Relaxed structures from a DFT study of Si(OEt)4 adsorbed on TiN(111), with a full layer of O in the places of the next N

They can include metastable forms and reference structures, such as a clean host or a free molecule. Learned potentials proposed many of the starting structures, and made any amorphous part.

A slab (C8H20N57O42SiTi76), relaxed in r2SCAN+rVV10 with the first 76 atoms held:
204
Lattice="13.0203 0 0 -6.5102 11.2759 0 0 0 33" pbc="T T F"
O 1.713 0.198 5
O 6.853 0.791 5
O 11.992 1.385 5
O 4.112 1.978 5
O 9.251 2.572 5
O 1.371 3.165 5
O 6.51 3.759 5
O -1.371 4.352 5
O 3.769 4.946 5
O 8.909 5.539 5
O 1.028 6.133 5
O 6.168 6.726 5
O -1.713 7.319 5
O 3.426 7.913 5
O -4.454 8.506 5
O 0.685 9.1 5
O 5.825 9.693 5
O -2.056 10.287 5
O 3.084 10.88 5
Ti 3.426 0.396 5.95
Ti 8.566 0.989 5.95
Ti 0.685 1.583 5.95
Ti 5.825 2.176 5.95
Ti 10.964 2.769 5.95
Ti 3.084 3.363 5.95
Ti 8.223 3.957 5.95
Ti 0.343 4.55 5.95
Ti 5.482 5.143 5.95
Ti -2.398 5.737 5.95
Ti 2.741 6.33 5.95
Ti 7.881 6.924 5.95
Ti 0 7.517 5.95
Ti 5.14 8.111 5.95
Ti -2.741 8.704 5.95
Ti 2.398 9.298 5.95
Ti -5.482 9.891 5.95
Ti -0.343 10.485 5.95
Ti 4.797 11.078 5.95
N 0 0 7.17
N 5.14 0.594 7.17
N 10.279 1.187 7.17
N 2.398 1.78 7.17
N 7.538 2.374 7.17
N -0.343 2.967 7.17
N 4.797 3.561 7.17
N 9.937 4.154 7.17
N 2.056 4.748 7.17
N 7.195 5.341 7.17
N -0.685 5.935 7.17
N 4.454 6.528 7.17
N -3.426 7.122 7.17
N 1.713 7.715 7.17
N 6.853 8.309 7.17
N -1.028 8.902 7.17
N 4.112 9.495 7.17
N -3.769 10.089 7.17
N 1.371 10.682 7.17
Ti 1.713 0.198 8.389
Ti 6.853 0.791 8.389
Ti 11.992 1.385 8.389
Ti 4.112 1.978 8.389
Ti 9.251 2.572 8.389
Ti 1.371 3.165 8.389
Ti 6.51 3.759 8.389
Ti -1.371 4.352 8.389
Ti 3.769 4.946 8.389
Ti 8.909 5.539 8.389
Ti 1.028 6.133 8.389
Ti 6.168 6.726 8.389
Ti -1.713 7.319 8.389
Ti 3.426 7.913 8.389
Ti -4.454 8.506 8.389
Ti 0.685 9.1 8.389
Ti 5.825 9.693 8.389
Ti -2.056 10.287 8.389
Ti 3.084 10.88 8.389
N 3.422 0.401 9.613
N 8.574 0.995 9.609
N 0.676 1.586 9.61
N 5.806 2.172 9.597
N 10.964 2.768 9.606
N 3.082 3.364 9.607
N 8.231 3.956 9.61
N 0.339 4.543 9.612
N 5.487 5.141 9.612
N -2.396 5.727 9.608
N 2.738 6.325 9.613
N 7.881 6.921 9.608
N 0.008 7.536 9.598
N 5.138 8.115 9.612
N -2.742 8.697 9.612
N 2.4 9.298 9.607
N -5.47 9.875 9.597
N -0.335 10.487 9.612
N 4.792 11.084 9.612
Ti 5.137 0.585 10.819
Ti 2.367 1.791 10.824
Ti 7.495 2.37 10.779
Ti 4.786 3.558 10.818
Ti 2.042 4.734 10.836
Ti 7.21 5.334 10.832
Ti -0.665 5.975 10.779
Ti 4.455 6.527 10.799
Ti -3.418 7.092 10.82
Ti 1.72 7.724 10.818
Ti 6.86 8.299 10.82
Ti -1.031 8.91 10.817
Ti 4.107 9.511 10.832
Ti -3.76 10.088 10.815
Ti 1.396 10.702 10.822
Ti -6.485 11.238 10.777
Ti 10.295 1.227 10.875
Ti -0.386 2.962 10.87
Ti 9.965 4.119 10.868
N 12.024 1.337 12.005
N 9.194 2.561 12.002
N -1.342 4.407 12.002
N 1.708 0.187 12.052
N 6.846 0.798 12.055
N 4.102 1.978 12.062
N 1.373 3.165 12.056
N 6.508 3.746 12.054
N 3.768 4.945 12.064
N 8.911 5.541 12.052
N 1.022 6.139 12.057
N 6.169 6.721 12.062
N -1.701 7.319 12.055
N 3.428 7.911 12.063
N -4.449 8.498 12.061
N 0.69 9.105 12.062
N 5.835 9.694 12.052
N -2.056 10.285 12.065
N 3.083 10.876 12.055
Ti 8.581 1.019 13.208
Ti 0.641 1.587 13.201
Ti 8.265 3.921 13.2
Ti 0.301 4.533 13.217
Ti -2.376 5.694 13.211
Ti 4.811 11.108 13.209
Ti 3.431 0.402 13.296
Ti 5.867 2.185 13.327
Ti 3.056 3.353 13.343
Ti 5.496 5.143 13.294
Ti 2.743 6.32 13.302
Ti 7.903 6.896 13.331
Ti -0.009 7.475 13.332
Ti 5.137 8.108 13.296
Ti -2.747 8.697 13.298
Ti 2.412 9.324 13.332
Ti -5.505 9.917 13.326
Ti -0.333 10.477 13.304
O 13.015 0.004 14.239
O 5.141 0.597 14.231
O 2.389 1.775 14.234
O 4.791 3.553 14.232
O 2.053 4.746 14.23
O 7.204 5.331 14.231
O 4.456 6.525 14.235
O -3.419 7.112 14.23
O 1.712 7.721 14.234
O 6.863 8.306 14.231
O -1.023 8.897 14.233
O 4.117 9.496 14.228
O -3.777 10.087 14.233
O 1.371 10.683 14.233
O 7.549 2.375 14.252
O 9.97 4.122 14.318
O -0.69 5.925 14.25
O 10.277 1.198 14.369
O -0.364 2.968 14.364
Ti 10.961 2.738 14.997
H 0.776 1.512 16.144
H 8.039 3.66 16.175
H 9.383 5.785 16.352
H 6.225 10.565 16.604
H 3.742 10.714 16.566
O 11.874 1.845 16.778
O 9.936 3.173 16.802
H 0.162 4.137 16.946
H 2.255 9.85 16.91
C 0.201 1.332 17.049
C 8.665 3.876 17.038
H -1.241 5.218 17.096
H 8.436 1.014 17.211
C 8.896 5.35 17.225
H 7.927 5.841 17.336
C 3.042 10.458 17.361
C -6.353 11.148 17.411
C -0.33 4.872 17.585
H 0.34 5.732 17.65
H -5.329 10.797 17.559
H 0.618 1.94 17.856
Si 10.815 2.352 17.945
H 8.218 3.413 17.922
C 8.939 0.414 17.977
H 9.491 5.553 18.118
H 3.559 9.86 18.113
H 6.107 10.979 18.333
H 8.205 0.158 18.742
O 9.929 1.23 18.66
C -0.594 4.352 18.983
O -1.516 3.244 19.072
H 0.334 4.018 19.454
H -1.019 5.139 19.608

A slab (C8H20N57O42SiTi76), relaxed in r2SCAN+rVV10 with the first 76 atoms held:
204
Lattice="13.0203 0 0 -6.5102 11.2759 0 0 0 33" pbc="T T F"
O 1.713 0.198 5
O 6.853 0.791 5
O 11.992 1.385 5
O 4.112 1.978 5
O 9.251 2.572 5
O 1.371 3.165 5
O 6.51 3.759 5
O -1.371 4.352 5
O 3.769 4.946 5
O 8.909 5.539 5
O 1.028 6.133 5
O 6.168 6.726 5
O -1.713 7.319 5
O 3.426 7.913 5
O -4.454 8.506 5
O 0.685 9.1 5
O 5.825 9.693 5
O -2.056 10.287 5
O 3.084 10.88 5
Ti 3.426 0.396 5.95
Ti 8.566 0.989 5.95
Ti 0.685 1.583 5.95
Ti 5.825 2.176 5.95
Ti 10.964 2.769 5.95
Ti 3.084 3.363 5.95
Ti 8.223 3.957 5.95
Ti 0.343 4.55 5.95
Ti 5.482 5.143 5.95
Ti -2.398 5.737 5.95
Ti 2.741 6.33 5.95
Ti 7.881 6.924 5.95
Ti 0 7.517 5.95
Ti 5.14 8.111 5.95
Ti -2.741 8.704 5.95
Ti 2.398 9.298 5.95
Ti -5.482 9.891 5.95
Ti -0.343 10.485 5.95
Ti 4.797 11.078 5.95
N 0 0 7.17
N 5.14 0.594 7.17
N 10.279 1.187 7.17
N 2.398 1.78 7.17
N 7.538 2.374 7.17
N -0.343 2.967 7.17
N 4.797 3.561 7.17
N 9.937 4.154 7.17
N 2.056 4.748 7.17
N 7.195 5.341 7.17
N -0.685 5.935 7.17
N 4.454 6.528 7.17
N -3.426 7.122 7.17
N 1.713 7.715 7.17
N 6.853 8.309 7.17
N -1.028 8.902 7.17
N 4.112 9.495 7.17
N -3.769 10.089 7.17
N 1.371 10.682 7.17
Ti 1.713 0.198 8.389
Ti 6.853 0.791 8.389
Ti 11.992 1.385 8.389
Ti 4.112 1.978 8.389
Ti 9.251 2.572 8.389
Ti 1.371 3.165 8.389
Ti 6.51 3.759 8.389
Ti -1.371 4.352 8.389
Ti 3.769 4.946 8.389
Ti 8.909 5.539 8.389
Ti 1.028 6.133 8.389
Ti 6.168 6.726 8.389
Ti -1.713 7.319 8.389
Ti 3.426 7.913 8.389
Ti -4.454 8.506 8.389
Ti 0.685 9.1 8.389
Ti 5.825 9.693 8.389
Ti -2.056 10.287 8.389
Ti 3.084 10.88 8.389
N 3.417 0.399 9.608
N 8.548 0.986 9.598
N 0.685 1.582 9.606
N 5.824 2.177 9.606
N 10.972 2.77 9.612
N 3.08 3.355 9.611
N 8.229 3.955 9.613
N 0.343 4.54 9.609
N 5.479 5.139 9.611
N -2.398 5.734 9.609
N 2.748 6.348 9.598
N 7.88 6.928 9.613
N -0.002 7.509 9.612
N 5.142 8.111 9.607
N -2.729 8.688 9.597
N 2.407 9.3 9.612
N -5.487 9.897 9.611
N -0.347 10.49 9.612
N 4.804 11.084 9.609
Ti 5.108 0.604 10.819
Ti 10.235 1.185 10.781
Ti 7.527 2.371 10.818
Ti 4.784 3.548 10.831
Ti 9.953 4.149 10.836
Ti 2.075 4.786 10.778
Ti 7.195 5.34 10.799
Ti -0.678 5.903 10.823
Ti 4.46 6.536 10.819
Ti -3.419 7.111 10.819
Ti 1.709 7.724 10.816
Ti 6.849 8.326 10.833
Ti -1.019 8.902 10.817
Ti 4.138 9.515 10.824
Ti -3.742 10.05 10.777
Ti 1.367 10.675 10.816
Ti 0.016 0.041 10.87
Ti 2.355 1.773 10.871
Ti -0.316 2.931 10.874
N 1.75 0.149 12
N 11.932 1.379 12.005
N 1.394 3.214 12.006
N 6.845 0.791 12.058
N 4.115 1.976 12.052
N 9.25 2.559 12.059
N 6.509 3.759 12.062
N -1.371 4.351 12.058
N 3.764 4.952 12.051
N 8.909 5.536 12.064
N 1.037 6.131 12.053
N 6.17 6.727 12.063
N -1.709 7.31 12.063
N 3.431 7.92 12.062
N -4.443 8.509 12.053
N 0.688 9.098 12.064
N 5.824 9.691 12.054
N -2.06 10.275 12.051
N 3.077 10.889 12.056
Ti 3.396 0.387 13.205
Ti 11.004 2.737 13.225
Ti 3.047 3.353 13.201
Ti 0.363 4.504 13.208
Ti -5.475 9.936 13.202
Ti 4.828 11.114 13.21
Ti 8.614 0.997 13.339
Ti 5.798 2.169 13.332
Ti 8.235 3.958 13.299
Ti 5.483 5.133 13.296
Ti -2.372 5.712 13.339
Ti 2.732 6.294 13.319
Ti 7.876 6.923 13.294
Ti -0.005 7.511 13.299
Ti 5.155 8.137 13.335
Ti -2.765 8.729 13.33
Ti 2.41 9.291 13.302
Ti -0.336 10.489 13.286
O 5.134 0.595 14.226
O 10.289 1.184 14.25
O 7.529 2.365 14.229
O 4.791 3.556 14.233
O 9.938 4.149 14.226
O 2.056 4.738 14.237
O 7.194 5.34 14.234
O -0.675 5.928 14.234
O 4.451 6.533 14.233
O -3.419 7.12 14.232
O 1.718 7.708 14.234
O 6.858 8.315 14.232
O -1.034 8.901 14.232
O 4.115 9.5 14.229
O -3.774 10.095 14.25
O 1.37 10.688 14.232
O 0.012 0.038 14.331
O 2.386 1.767 14.361
O -0.326 2.942 14.375
Ti 0.717 1.585 15.008
H 0.591 4.662 16.242
H -5.177 9.782 16.18
H 3.099 4.528 16.449
H 5.363 10.115 16.381
H 3.936 1.824 16.467
H -2.671 10.633 16.711
H -0.995 11.15 16.703
O 0.993 0.438 16.798
O 1.109 2.765 16.808
C -5.619 10.269 17.046
C 1.078 4.201 17.098
C 2.469 4.738 17.313
C 5.965 9.878 17.258
C -1.925 11.201 17.27
C 4.175 1.367 17.431
H 2.414 5.822 17.428
H 5.914 8.798 17.407
Si 1.492 1.575 17.889
H 4.962 1.957 17.902
H -4.997 10.059 17.92
H 0.441 4.325 17.977
H 5.544 10.375 18.133
H 2.933 4.318 18.208
H -1.77 10.736 18.245
O 3.026 1.471 18.323
O 0.57 1.603 19.199
H 1.878 3.679 20.379
C 1.001 1.72 20.565
H 1.958 1.207 20.687
H 0.159 3.684 20.815
C 1.109 3.172 20.966
H 0.25 1.202 21.162
H 1.382 3.252 22.02

A slab (C8H20N57O42SiTi76), relaxed in r2SCAN+rVV10 with the first 76 atoms held:
204
Lattice="13.0203 0 0 -6.5102 11.2759 0 0 0 33" pbc="T T F"
O 1.713 0.198 5
O 6.853 0.791 5
O 11.992 1.385 5
O 4.112 1.978 5
O 9.251 2.572 5
O 1.371 3.165 5
O 6.51 3.759 5
O -1.371 4.352 5
O 3.769 4.946 5
O 8.909 5.539 5
O 1.028 6.133 5
O 6.168 6.726 5
O -1.713 7.319 5
O 3.426 7.913 5
O -4.454 8.506 5
O 0.685 9.1 5
O 5.825 9.693 5
O -2.056 10.287 5
O 3.084 10.88 5
Ti 3.426 0.396 5.95
Ti 8.566 0.989 5.95
Ti 0.685 1.583 5.95
Ti 5.825 2.176 5.95
Ti 10.964 2.769 5.95
Ti 3.084 3.363 5.95
Ti 8.223 3.957 5.95
Ti 0.343 4.55 5.95
Ti 5.482 5.143 5.95
Ti -2.398 5.737 5.95
Ti 2.741 6.33 5.95
Ti 7.881 6.924 5.95
Ti 0 7.517 5.95
Ti 5.14 8.111 5.95
Ti -2.741 8.704 5.95
Ti 2.398 9.298 5.95
Ti -5.482 9.891 5.95
Ti -0.343 10.485 5.95
Ti 4.797 11.078 5.95
N 0 0 7.17
N 5.14 0.594 7.17
N 10.279 1.187 7.17
N 2.398 1.78 7.17
N 7.538 2.374 7.17
N -0.343 2.967 7.17
N 4.797 3.561 7.17
N 9.937 4.154 7.17
N 2.056 4.748 7.17
N 7.195 5.341 7.17
N -0.685 5.935 7.17
N 4.454 6.528 7.17
N -3.426 7.122 7.17
N 1.713 7.715 7.17
N 6.853 8.309 7.17
N -1.028 8.902 7.17
N 4.112 9.495 7.17
N -3.769 10.089 7.17
N 1.371 10.682 7.17
Ti 1.713 0.198 8.389
Ti 6.853 0.791 8.389
Ti 11.992 1.385 8.389
Ti 4.112 1.978 8.389
Ti 9.251 2.572 8.389
Ti 1.371 3.165 8.389
Ti 6.51 3.759 8.389
Ti -1.371 4.352 8.389
Ti 3.769 4.946 8.389
Ti 8.909 5.539 8.389
Ti 1.028 6.133 8.389
Ti 6.168 6.726 8.389
Ti -1.713 7.319 8.389
Ti 3.426 7.913 8.389
Ti -4.454 8.506 8.389
Ti 0.685 9.1 8.389
Ti 5.825 9.693 8.389
Ti -2.056 10.287 8.389
Ti 3.084 10.88 8.389
N 3.418 0.398 9.611
N 8.547 0.986 9.597
N 0.685 1.582 9.606
N 5.823 2.176 9.608
N 10.972 2.769 9.609
N 3.08 3.354 9.611
N 8.227 3.955 9.611
N 0.344 4.54 9.607
N 5.479 5.139 9.613
N -2.398 5.734 9.607
N 2.749 6.348 9.597
N 7.879 6.929 9.613
N -0.001 7.511 9.611
N 5.142 8.112 9.608
N -2.729 8.689 9.598
N 2.407 9.299 9.612
N -5.486 9.897 9.613
N -0.348 10.49 9.614
N 4.806 11.084 9.609
Ti 5.108 0.604 10.826
Ti 10.237 1.184 10.778
Ti 7.528 2.371 10.819
Ti 4.781 3.547 10.835
Ti 9.95 4.15 10.829
Ti 2.075 4.786 10.777
Ti 7.196 5.34 10.799
Ti -0.677 5.906 10.816
Ti 4.46 6.538 10.818
Ti -3.419 7.111 10.818
Ti 1.709 7.722 10.817
Ti 6.849 8.326 10.835
Ti -1.019 8.9 10.816
Ti 4.139 9.516 10.825
Ti -3.743 10.05 10.78
Ti 1.367 10.675 10.816
Ti 0.017 0.04 10.873
Ti 2.356 1.772 10.871
Ti -0.315 2.932 10.871
N 1.751 0.145 12.005
N 11.937 1.379 12.003
N 1.394 3.216 12.003
N -1.371 4.354 12.049
N 6.843 0.79 12.062
N 4.113 1.974 12.058
N 9.248 2.561 12.051
N 6.507 3.758 12.063
N 3.763 4.951 12.053
N 8.907 5.536 12.061
N 1.038 6.133 12.05
N 6.169 6.726 12.064
N -1.709 7.313 12.059
N 3.433 7.919 12.062
N -4.443 8.509 12.058
N 0.687 9.101 12.065
N 5.828 9.69 12.057
N -2.062 10.276 12.058
N 3.079 10.887 12.053
Ti 3.384 0.401 13.223
Ti 10.986 2.736 13.201
Ti 3.036 3.342 13.205
Ti 0.366 4.523 13.202
Ti -5.475 9.933 13.223
Ti 4.83 11.116 13.203
Ti 8.607 0.994 13.321
Ti 5.796 2.169 13.343
Ti 8.233 3.957 13.294
Ti 5.482 5.133 13.298
Ti -2.377 5.712 13.318
Ti 2.736 6.292 13.318
Ti 7.876 6.923 13.299
Ti -0.004 7.51 13.297
Ti 5.152 8.138 13.338
Ti -2.768 8.734 13.341
Ti 2.41 9.29 13.302
Ti -0.337 10.491 13.3
O 5.135 0.589 14.229
O 10.29 1.19 14.244
O 7.534 2.365 14.231
O 4.789 3.558 14.233
O 9.94 4.15 14.228
O 2.05 4.738 14.241
O 7.195 5.339 14.235
O -0.682 5.93 14.231
O 4.452 6.532 14.233
O -3.416 7.116 14.232
O 1.718 7.708 14.232
O 6.857 8.309 14.226
O -1.033 8.896 14.23
O 4.114 9.503 14.235
O -3.773 10.093 14.248
O 1.375 10.686 14.234
O -0.332 2.956 14.349
O 0.02 0.025 14.36
O 2.366 1.767 14.358
Ti 0.663 1.61 15.004
H 3.251 3.184 16.22
H 4.823 10.941 16.183
H -1.94 3.786 16.403
H 9.825 1.616 16.619
H -0.609 4.94 16.552
H 1.891 5.253 16.564
O -0.525 1.242 16.777
O 1.377 2.601 16.795
H -2.785 6.048 16.942
C 11.436 0.273 17.078
C 2.625 3.309 17.1
C -1.408 4.437 17.1
C 10.148 0.968 17.434
C 2.373 4.761 17.408
H 9.374 0.213 17.585
H 3.334 5.253 17.575
C -2.346 5.43 17.728
Si 0.117 2.341 17.837
H 3.08 2.778 17.939
H 5.302 10.926 17.891
O -0.804 3.613 18.144
H 1.763 4.889 18.304
H 9.867 4.923 18.259
H 10.24 1.555 18.351
H -1.816 6.082 18.425
O 0.589 1.665 19.21
C 0.199 2.05 20.54
H -0.852 2.349 20.537
H 0.93 4.072 20.464
H 2.124 2.881 21.02
C 1.073 3.168 21.056
H 0.302 1.152 21.151
H 0.813 3.397 22.092

The free adsorbate (C8H20O4Si), relaxed in r2SCAN+rVV10:
33
C8H20O4Si
Si -0.108 -0.006 0.056
C -1.398 -3.235 -0.277
C -1.982 -1.935 0.233
O -0.992 -1.117 0.852
H -0.906 -3.776 0.532
H -0.666 -3.046 -1.063
H -2.189 -3.867 -0.686
H -2.745 -2.129 0.992
H -2.462 -1.391 -0.589
C 1.771 2.501 -0.107
C 1.477 1.922 1.263
O 0.556 0.838 1.271
H 2.467 3.336 -0.004
H 2.222 1.76 -0.768
H 0.862 2.868 -0.584
H 2.403 1.573 1.732
H 1.06 2.697 1.914
C 2.229 -2.507 0.036
C 2.289 -1.099 -0.519
O 1.012 -0.634 -0.944
H 1.582 -2.55 0.913
H 1.843 -3.199 -0.712
H 3.229 -2.836 0.328
H 2.704 -0.418 0.234
H 2.941 -1.059 -1.395
C -2.08 2.907 -0.135
C -2.28 1.454 -0.511
O -1.059 0.858 -0.945
H -1.665 3.465 -0.975
H -3.034 3.36 0.143
H -1.4 2.996 0.714
H -2.696 0.898 0.338
H -2.987 1.368 -1.34

A slab (C8H20N57O42SiTi76), relaxed in rev-vdW-DF2 with the first 76 atoms held:
204
Lattice="13.0385 0 0 -6.5193 11.2917 0 0 0 33.0462" pbc="T T F"
O 1.715 0.198 5.007
O 6.863 0.792 5.007
O 12.009 1.387 5.007
O 4.118 1.981 5.007
O 9.264 2.576 5.007
O 1.373 3.169 5.007
O 6.519 3.764 5.007
O -1.373 4.358 5.007
O 3.774 4.953 5.007
O 8.921 5.547 5.007
O 1.029 6.142 5.007
O 6.177 6.735 5.007
O -1.715 7.329 5.007
O 3.431 7.924 5.007
O -4.46 8.518 5.007
O 0.686 9.113 5.007
O 5.833 9.707 5.007
O -2.059 10.301 5.007
O 3.088 10.895 5.007
Ti 3.431 0.397 5.958
Ti 8.578 0.99 5.958
Ti 0.686 1.585 5.958
Ti 5.833 2.179 5.958
Ti 10.979 2.773 5.958
Ti 3.088 3.368 5.958
Ti 8.234 3.962 5.958
Ti 0.344 4.556 5.958
Ti 5.49 5.15 5.958
Ti -2.401 5.745 5.958
Ti 2.745 6.339 5.958
Ti 7.892 6.934 5.958
Ti 0 7.527 5.958
Ti 5.147 8.122 5.958
Ti -2.745 8.716 5.958
Ti 2.401 9.311 5.958
Ti -5.49 9.905 5.958
Ti -0.344 10.5 5.958
Ti 4.804 11.094 5.958
N 0 0 7.18
N 5.147 0.595 7.18
N 10.293 1.189 7.18
N 2.401 1.782 7.18
N 7.549 2.377 7.18
N -0.344 2.971 7.18
N 4.804 3.566 7.18
N 9.951 4.16 7.18
N 2.059 4.755 7.18
N 7.205 5.348 7.18
N -0.686 5.943 7.18
N 4.46 6.537 7.18
N -3.431 7.132 7.18
N 1.715 7.726 7.18
N 6.863 8.321 7.18
N -1.029 8.915 7.18
N 4.118 9.508 7.18
N -3.774 10.103 7.18
N 1.373 10.697 7.18
Ti 1.715 0.198 8.401
Ti 6.863 0.792 8.401
Ti 12.009 1.387 8.401
Ti 4.118 1.981 8.401
Ti 9.264 2.576 8.401
Ti 1.373 3.169 8.401
Ti 6.519 3.764 8.401
Ti -1.373 4.358 8.401
Ti 3.774 4.953 8.401
Ti 8.921 5.547 8.401
Ti 1.029 6.142 8.401
Ti 6.177 6.735 8.401
Ti -1.715 7.329 8.401
Ti 3.431 7.924 8.401
Ti -4.46 8.518 8.401
Ti 0.686 9.113 8.401
Ti 5.833 9.707 8.401
Ti -2.059 10.301 8.401
Ti 3.088 10.895 8.401
N 3.428 0.401 9.626
N 8.586 0.995 9.622
N 0.678 1.589 9.622
N 5.814 2.176 9.611
N 10.98 2.772 9.619
N 3.087 3.369 9.621
N 8.242 3.962 9.622
N 0.34 4.549 9.624
N 5.494 5.149 9.625
N -2.4 5.736 9.621
N 2.742 6.335 9.625
N 7.892 6.931 9.621
N 0.008 7.546 9.611
N 5.145 8.126 9.625
N -2.746 8.711 9.625
N 2.403 9.311 9.621
N -5.478 9.889 9.61
N -0.337 10.501 9.625
N 4.799 11.1 9.624
Ti 5.145 0.588 10.836
Ti 2.375 1.792 10.839
Ti 7.508 2.373 10.795
Ti 4.794 3.563 10.836
Ti 2.046 4.743 10.849
Ti 7.218 5.342 10.845
Ti -0.667 5.981 10.795
Ti 4.461 6.536 10.818
Ti -3.424 7.106 10.836
Ti 1.721 7.734 10.836
Ti 6.868 8.312 10.836
Ti -1.032 8.921 10.833
Ti 4.113 9.522 10.845
Ti -3.768 10.103 10.832
Ti 1.394 10.715 10.838
Ti -6.496 11.256 10.793
Ti 10.308 1.226 10.886
Ti -0.383 2.967 10.881
Ti 9.977 4.128 10.879
N 12.037 1.344 12.023
N 9.212 2.565 12.02
N -1.347 4.408 12.02
N 1.711 0.19 12.066
N 6.857 0.798 12.07
N 4.108 1.981 12.078
N 1.374 3.17 12.07
N 6.518 3.753 12.068
N 3.773 4.952 12.079
N 8.923 5.548 12.066
N 1.024 6.146 12.072
N 6.178 6.731 12.077
N -1.705 7.329 12.07
N 3.433 7.923 12.078
N -4.456 8.511 12.076
N 0.69 9.117 12.078
N 5.841 9.708 12.066
N -2.059 10.299 12.081
N 3.088 10.893 12.069
Ti 8.588 1.021 13.226
Ti 0.643 1.585 13.217
Ti 8.272 3.926 13.216
Ti 0.303 4.545 13.235
Ti -2.377 5.705 13.229
Ti 4.821 11.122 13.227
Ti 3.434 0.404 13.317
Ti 5.87 2.186 13.34
Ti 5.504 5.151 13.313
Ti 2.747 6.328 13.32
Ti 7.912 6.907 13.345
Ti -0.008 7.49 13.346
Ti 5.143 8.121 13.314
Ti -2.752 8.708 13.318
Ti 2.416 9.336 13.346
Ti -5.509 9.926 13.335
Ti -0.331 10.491 13.322
Ti 3.061 3.359 13.356
O 13.032 0.005 14.262
O 5.148 0.597 14.259
O 2.391 1.778 14.261
O 7.56 2.379 14.277
O 4.799 3.559 14.26
O 9.985 4.123 14.341
O 2.054 4.752 14.258
O 7.215 5.337 14.257
O -0.691 5.932 14.275
O 4.462 6.535 14.263
O -3.425 7.12 14.258
O 1.715 7.731 14.261
O 6.871 8.318 14.258
O -1.026 8.91 14.262
O 4.123 9.512 14.256
O -3.781 10.101 14.262
O 1.375 10.7 14.262
O 10.293 1.202 14.396
O -0.365 2.974 14.386
Ti 10.98 2.744 15.036
H 0.807 1.545 16.18
H 8.051 3.638 16.223
H 9.356 5.809 16.423
H 6.281 10.585 16.633
H 3.808 10.558 16.722
O 11.915 1.857 16.833
O 9.968 3.196 16.864
H 2.25 9.779 17.023
H 8.542 0.968 17.148
C 0.234 1.349 17.093
C 8.672 3.869 17.097
H 0.157 4.207 17.061
H -1.236 5.309 17.285
C 8.862 5.353 17.291
H 7.87 5.821 17.386
C -6.308 11.172 17.444
C 3.042 10.385 17.49
H -5.271 10.828 17.573
C -0.319 4.919 17.75
H 0.657 1.957 17.909
H 0.374 5.767 17.856
C 8.964 0.39 17.988
Si 10.842 2.348 18.011
H 8.226 3.388 17.982
H 9.437 5.573 18.203
H 3.482 9.81 18.317
H 6.182 10.985 18.38
H 8.158 0.21 18.714
O 9.945 1.204 18.703
C -0.578 4.327 19.125
O -1.517 3.224 19.173
H 0.359 3.956 19.571
H -0.989 5.092 19.801
